Relaxed structures from a DFT study of GaEt3 adsorbed on Si(111), with one CH3 on each top Si atom

They can include metastable forms and reference structures, such as a clean host or a free molecule. Learned potentials proposed many of the starting structures, and made any amorphous part.

A slab (C15GaH51Si54), relaxed in r2SCAN+rVV10 with the first 27 atoms held:
121
Lattice="11.531 0 0 -5.7655 9.9862 0 0 0 32" pbc="T T F"
H 1.919 1.111 5
H 5.762 1.111 5
H 9.606 1.111 5
H -0.003 4.44 5
H 3.841 4.44 5
H 7.684 4.44 5
H -1.925 7.769 5
H 1.919 7.769 5
H 5.762 7.769 5
Si 1.922 1.11 6.495
Si 5.766 1.11 6.495
Si 9.609 1.11 6.495
Si 0 4.438 6.495
Si 3.844 4.438 6.495
Si 7.687 4.438 6.495
Si -1.922 7.767 6.495
Si 1.922 7.767 6.495
Si 5.766 7.767 6.495
Si 0 0 7.28
Si 3.844 0 7.28
Si 7.687 0 7.28
Si -1.922 3.329 7.28
Si 1.922 3.329 7.28
Si 5.766 3.329 7.28
Si -3.844 6.657 7.28
Si 0 6.657 7.28
Si 3.844 6.657 7.28
Si 0 0.001 9.629
Si 3.843 0.001 9.629
Si 7.687 0 9.629
Si -1.922 3.329 9.629
Si 1.921 3.329 9.629
Si 5.766 3.329 9.629
Si -3.844 6.657 9.629
Si 0.001 6.658 9.629
Si 3.844 6.658 9.629
Si -0.001 2.219 10.414
Si 3.844 2.221 10.415
Si 7.688 2.218 10.414
Si -1.921 5.549 10.413
Si 1.923 5.548 10.415
Si 5.765 5.547 10.415
Si -3.843 8.876 10.413
Si -0.001 8.877 10.413
Si 3.844 8.878 10.414
Si -0.002 2.218 12.764
Si 3.842 2.217 12.766
Si 7.689 2.217 12.764
Si -1.92 5.55 12.762
Si 1.921 5.55 12.766
Si 5.768 5.547 12.766
Si -3.843 8.874 12.762
Si -0.003 8.877 12.762
Si 3.844 8.878 12.764
Si 1.92 1.106 13.552
Si 5.766 1.109 13.554
Si 9.61 1.109 13.561
Si 0 4.438 13.554
Si 3.844 4.438 13.555
Si 7.692 4.437 13.551
Si -1.921 7.766 13.558
Si 1.921 7.771 13.551
Si 5.766 7.767 13.553
C 1.918 1.107 15.455
C 5.762 1.117 15.459
C 9.611 1.111 15.468
C 0.011 4.441 15.459
C 3.847 4.44 15.471
C 7.696 4.435 15.454
C -1.92 7.768 15.464
C 1.925 7.776 15.454
C 5.766 7.76 15.458
H 0.907 0.987 15.849
H 4.749 0.999 15.848
H 2.315 2.046 15.843
H 6.162 2.057 15.841
H 0.626 3.625 15.842
H 8.307 3.621 15.846
H 6.685 4.308 15.844
H 0.416 5.378 15.846
H 4.221 5.394 15.85
H 6.374 6.942 15.847
H 2.542 6.964 15.844
H 4.751 7.637 15.842
H 2.326 8.713 15.845
H 2.531 0.297 15.853
H 6.372 0.306 15.861
H 10.203 0.281 15.86
H 8.597 1.013 15.861
H 10.034 2.038 15.859
H 4.487 3.64 15.852
H -0.996 4.319 15.862
H 2.835 4.286 15.854
H 8.09 5.372 15.851
H -1.313 6.949 15.855
H 0.918 7.649 15.855
H -2.932 7.652 15.856
H -1.513 8.703 15.854
H 6.163 8.694 15.859
H 3.653 2.058 17.833
H 6.035 5.466 17.835
H 1.889 5.823 17.841
H 1.219 2.897 17.989
H 6.53 2.939 17.991
H 3.832 7.515 17.985
C 3.253 2.572 18.715
Ga 3.861 4.449 18.657
C 5.79 4.863 18.717
C 2.539 5.914 18.72
H 1.439 1.34 18.78
C 1.738 2.392 18.808
C 6.705 3.642 18.81
H 7.766 3.91 18.783
C 3.14 7.317 18.808
H 2.377 8.101 18.784
H 3.75 2.089 19.566
H 5.96 5.535 19.567
H 1.877 5.727 19.573
H 1.344 2.818 19.734
H 6.534 3.087 19.736
H 3.711 7.447 19.731

A slab (C15GaH51Si54), relaxed in r2SCAN+rVV10 with the first 27 atoms held:
121
Lattice="11.531 0 0 -5.7655 9.9862 0 0 0 32" pbc="T T F"
H 1.919 1.111 5
H 5.762 1.111 5
H 9.606 1.111 5
H -0.003 4.44 5
H 3.841 4.44 5
H 7.684 4.44 5
H -1.925 7.769 5
H 1.919 7.769 5
H 5.762 7.769 5
Si 1.922 1.11 6.495
Si 5.766 1.11 6.495
Si 9.609 1.11 6.495
Si 0 4.438 6.495
Si 3.844 4.438 6.495
Si 7.687 4.438 6.495
Si -1.922 7.767 6.495
Si 1.922 7.767 6.495
Si 5.766 7.767 6.495
Si 0 0 7.28
Si 3.844 0 7.28
Si 7.687 0 7.28
Si -1.922 3.329 7.28
Si 1.922 3.329 7.28
Si 5.766 3.329 7.28
Si -3.844 6.657 7.28
Si 0 6.657 7.28
Si 3.844 6.657 7.28
Si 0.001 0.001 9.628
Si 3.845 0.002 9.629
Si 7.69 0.002 9.628
Si -1.921 3.329 9.629
Si 1.923 3.33 9.629
Si 5.766 3.33 9.629
Si -3.843 6.66 9.63
Si 0 6.659 9.629
Si 3.844 6.657 9.629
Si 0.002 2.22 10.415
Si 3.845 2.22 10.416
Si 7.688 2.221 10.414
Si -1.921 5.548 10.414
Si 1.921 5.549 10.414
Si 5.768 5.549 10.415
Si -3.843 8.879 10.415
Si 0.003 8.88 10.412
Si 3.846 8.875 10.413
Si 0.005 2.222 12.765
Si 3.845 2.22 12.767
Si 7.691 2.22 12.765
Si -1.918 5.552 12.764
Si 1.92 5.552 12.763
Si 5.765 5.551 12.766
Si -3.842 8.881 12.765
Si 0.006 8.882 12.761
Si 3.846 8.874 12.762
Si 9.615 1.107 13.546
Si 3.842 4.441 13.55
Si -1.915 7.774 13.544
Si 1.925 1.112 13.563
Si 5.769 1.112 13.558
Si 0.002 4.44 13.558
Si 7.691 4.441 13.553
Si 1.925 7.769 13.559
Si 5.769 7.769 13.558
C 9.613 1.102 15.447
C -1.903 7.78 15.445
C 1.928 1.117 15.471
C 5.776 1.122 15.465
C -0.001 4.443 15.464
C 7.696 4.442 15.468
C 3.849 4.452 15.452
C 1.927 7.772 15.465
C 5.778 7.769 15.465
H 10.246 0.306 15.842
H 8.604 0.951 15.834
H 9.985 2.049 15.843
H 6.199 2.054 15.845
H 8.33 3.638 15.847
H 4.48 3.653 15.846
H -1.016 4.332 15.85
H 4.233 5.399 15.835
H 8.078 5.394 15.847
H 6.378 6.942 15.85
H -1.267 6.982 15.833
H -2.907 7.631 15.845
H -1.527 8.727 15.837
H 2.524 0.291 15.864
H 6.373 0.299 15.863
H 0.915 1.017 15.866
H 4.764 1.027 15.864
H 2.349 2.047 15.858
H 0.599 3.621 15.86
H 2.844 4.31 15.855
H 6.684 4.296 15.852
H 0.407 5.376 15.857
H 2.529 6.95 15.856
H 0.915 7.664 15.859
H 4.768 7.664 15.866
H 2.341 8.704 15.854
H 6.2 8.697 15.856
H 8.041 2.058 17.842
H 5.535 5.369 17.843
H -1.886 5.903 17.837
H 5.152 2.82 17.983
H -1.086 3.004 17.973
H -3.92 7.487 17.988
H 10.296 1.429 18.745
C 8.433 2.589 18.718
Ga 7.747 4.438 18.666
C 5.803 4.77 18.722
C -2.533 5.963 18.719
C 9.955 2.468 18.79
C 4.94 3.511 18.803
H 3.869 3.733 18.77
C -3.21 7.332 18.805
H -2.493 8.158 18.771
H 7.967 2.086 19.574
H 5.602 5.428 19.576
H -1.857 5.815 19.57
H -1.188 2.897 19.717
H 5.127 2.96 19.728
H -3.778 7.435 19.733

A slab (C15GaH51Si54), relaxed in r2SCAN+rVV10 with the first 27 atoms held:
121
Lattice="11.531 0 0 -5.7655 9.9862 0 0 0 32" pbc="T T F"
H 1.919 1.111 5
H 5.762 1.111 5
H 9.606 1.111 5
H -0.003 4.44 5
H 3.841 4.44 5
H 7.684 4.44 5
H -1.925 7.769 5
H 1.919 7.769 5
H 5.762 7.769 5
Si 1.922 1.11 6.495
Si 5.766 1.11 6.495
Si 9.609 1.11 6.495
Si 0 4.438 6.495
Si 3.844 4.438 6.495
Si 7.687 4.438 6.495
Si -1.922 7.767 6.495
Si 1.922 7.767 6.495
Si 5.766 7.767 6.495
Si 0 0 7.28
Si 3.844 0 7.28
Si 7.687 0 7.28
Si -1.922 3.329 7.28
Si 1.922 3.329 7.28
Si 5.766 3.329 7.28
Si -3.844 6.657 7.28
Si 0 6.657 7.28
Si 3.844 6.657 7.28
Si -0.001 0 9.629
Si 3.844 -0.001 9.628
Si 7.687 0 9.628
Si -1.923 3.329 9.629
Si 1.922 3.328 9.629
Si 5.765 3.329 9.628
Si -3.843 6.657 9.629
Si 0 6.658 9.629
Si 3.843 6.656 9.629
Si 0 2.22 10.415
Si 3.845 2.218 10.414
Si 7.686 2.219 10.414
Si -1.92 5.547 10.415
Si 1.921 5.546 10.415
Si 5.767 5.548 10.413
Si -3.844 8.876 10.413
Si 0.001 8.877 10.414
Si 3.844 8.875 10.413
Si -0.002 2.216 12.765
Si 3.845 2.216 12.764
Si 7.685 2.217 12.764
Si -1.922 5.548 12.766
Si 1.924 5.545 12.766
Si 5.767 5.548 12.762
Si -3.846 8.875 12.762
Si 0.001 8.876 12.764
Si 3.844 8.872 12.762
Si 1.922 1.107 13.552
Si 5.766 1.107 13.561
Si 9.607 1.104 13.55
Si 0 4.436 13.556
Si 3.848 4.435 13.551
Si 7.687 4.437 13.553
Si -1.923 7.769 13.552
Si 1.923 7.765 13.553
Si 5.766 7.765 13.558
C 1.918 1.114 15.457
C 5.768 1.109 15.468
C 9.603 1.106 15.453
C 0.002 4.435 15.472
C 3.852 4.432 15.454
C 7.698 4.44 15.458
C -1.918 7.773 15.455
C 1.92 7.757 15.458
C 5.767 7.766 15.464
H 0.905 0.998 15.847
H 8.593 0.982 15.846
H 9.997 2.046 15.841
H 2.32 2.055 15.838
H 4.465 3.619 15.846
H 8.313 3.622 15.84
H 2.842 4.302 15.845
H 8.105 5.376 15.846
H 2.526 6.937 15.848
H -1.303 6.961 15.844
H 0.905 7.636 15.84
H -1.517 8.71 15.847
H 2.528 0.303 15.859
H 6.36 0.28 15.86
H 10.22 0.298 15.852
H 4.754 1.012 15.861
H 6.191 2.036 15.858
H 0.641 3.634 15.851
H -1.01 4.283 15.854
H 6.692 4.318 15.862
H 0.377 5.388 15.853
H 4.245 5.37 15.852
H 6.374 6.948 15.855
H -2.926 7.647 15.855
H 4.755 7.65 15.856
H 2.32 8.69 15.86
H 6.173 8.701 15.854
H -0.232 2.022 17.839
H -1.945 5.812 17.845
H 2.198 5.409 17.854
H 2.663 2.876 17.977
H 8.876 2.896 17.981
H 0.021 7.476 17.979
C -0.629 2.544 18.718
Ga 0.008 4.411 18.66
C 1.943 4.797 18.727
C -1.292 5.895 18.721
H 9.07 1.339 18.778
C 9.384 2.387 18.804
C 2.843 3.564 18.807
H 3.907 3.82 18.789
C -0.67 7.289 18.805
H -1.421 8.085 18.783
H -0.144 2.055 19.571
H 2.119 5.455 19.587
H -1.955 5.719 19.577
H 8.992 2.821 19.727
H 2.661 2.998 19.724
H -0.094 7.412 19.725

A slab (C15GaH51Si54), relaxed in r2SCAN+rVV10 with the first 27 atoms held:
121
Lattice="11.531 0 0 -5.7655 9.9862 0 0 0 32" pbc="T T F"
H 1.919 1.111 5
H 5.762 1.111 5
H 9.606 1.111 5
H -0.003 4.44 5
H 3.841 4.44 5
H 7.684 4.44 5
H -1.925 7.769 5
H 1.919 7.769 5
H 5.762 7.769 5
Si 1.922 1.11 6.495
Si 5.766 1.11 6.495
Si 9.609 1.11 6.495
Si 0 4.438 6.495
Si 3.844 4.438 6.495
Si 7.687 4.438 6.495
Si -1.922 7.767 6.495
Si 1.922 7.767 6.495
Si 5.766 7.767 6.495
Si 0 0 7.28
Si 3.844 0 7.28
Si 7.687 0 7.28
Si -1.922 3.329 7.28
Si 1.922 3.329 7.28
Si 5.766 3.329 7.28
Si -3.844 6.657 7.28
Si 0 6.657 7.28
Si 3.844 6.657 7.28
Si 0.002 0.001 9.628
Si 3.843 0.001 9.628
Si 7.687 0.001 9.628
Si -1.922 3.329 9.629
Si 1.923 3.329 9.629
Si 5.766 3.33 9.628
Si -3.844 6.657 9.63
Si 0 6.658 9.629
Si 3.843 6.657 9.629
Si 0.001 2.22 10.414
Si 3.846 2.22 10.415
Si 7.687 2.219 10.413
Si -1.92 5.547 10.416
Si 1.921 5.546 10.415
Si 5.764 5.549 10.416
Si -3.842 8.875 10.413
Si 0 8.877 10.412
Si 3.846 8.877 10.41
Si 0.002 2.216 12.764
Si 3.846 2.22 12.765
Si 7.685 2.219 12.763
Si -1.923 5.546 12.767
Si 1.923 5.548 12.766
Si 5.762 5.55 12.766
Si -3.843 8.873 12.762
Si -0.002 8.879 12.761
Si 3.847 8.877 12.757
Si 1.927 1.106 13.549
Si 9.608 1.108 13.548
Si 1.924 7.771 13.541
Si 5.767 1.109 13.56
Si 0.001 4.436 13.557
Si 3.843 4.438 13.561
Si 7.684 4.438 13.552
Si -1.921 7.766 13.554
Si 5.766 7.768 13.558
C 1.941 7.769 15.441
C 1.934 1.108 15.452
C 5.77 1.105 15.467
C 9.611 1.116 15.453
C 0.002 4.426 15.473
C 3.839 4.439 15.469
C 7.684 4.442 15.456
C -1.91 7.76 15.46
C 5.771 7.777 15.465
H 2.542 0.291 15.846
H 10.223 0.303 15.85
H 2.343 2.044 15.837
H 10.017 2.056 15.83
H 8.073 5.385 15.845
H -1.302 6.936 15.839
H 2.586 6.972 15.816
H 0.941 7.607 15.846
H 2.313 8.714 15.84
H 6.366 0.277 15.856
H 0.925 0.994 15.85
H 4.757 1.001 15.859
H 8.601 1.003 15.852
H 6.188 2.034 15.86
H 0.61 3.6 15.85
H 4.433 3.613 15.864
H 8.305 3.636 15.85
H -1.014 4.308 15.855
H 2.823 4.337 15.858
H 6.675 4.309 15.85
H 0.411 5.364 15.859
H 4.255 5.37 15.861
H 6.376 6.958 15.857
H -2.918 7.645 15.862
H 4.76 7.667 15.861
H -1.495 8.69 15.854
H 6.182 8.713 15.85
H -0.237 1.537 17.863
H -2.037 5.421 17.875
H 1.964 6.246 17.895
H -0.204 7.648 17.939
H 1.927 2.932 17.977
H 9.137 2.869 17.957
H 1.048 0.722 18.747
Ga 0.199 4.612 18.703
C -1.766 4.809 18.744
H 1.135 8.454 18.75
C 0.396 1.602 18.751
C 1.19 2.907 18.789
C 8.917 3.538 18.791
H 7.844 3.757 18.755
C 1.28 6.265 18.751
C 0.488 7.571 18.782
H -0.266 1.511 19.614
H -1.993 5.448 19.607
H 1.935 6.195 19.628
H 1.793 2.957 19.704
H 9.101 2.969 19.704
H -0.118 7.647 19.688
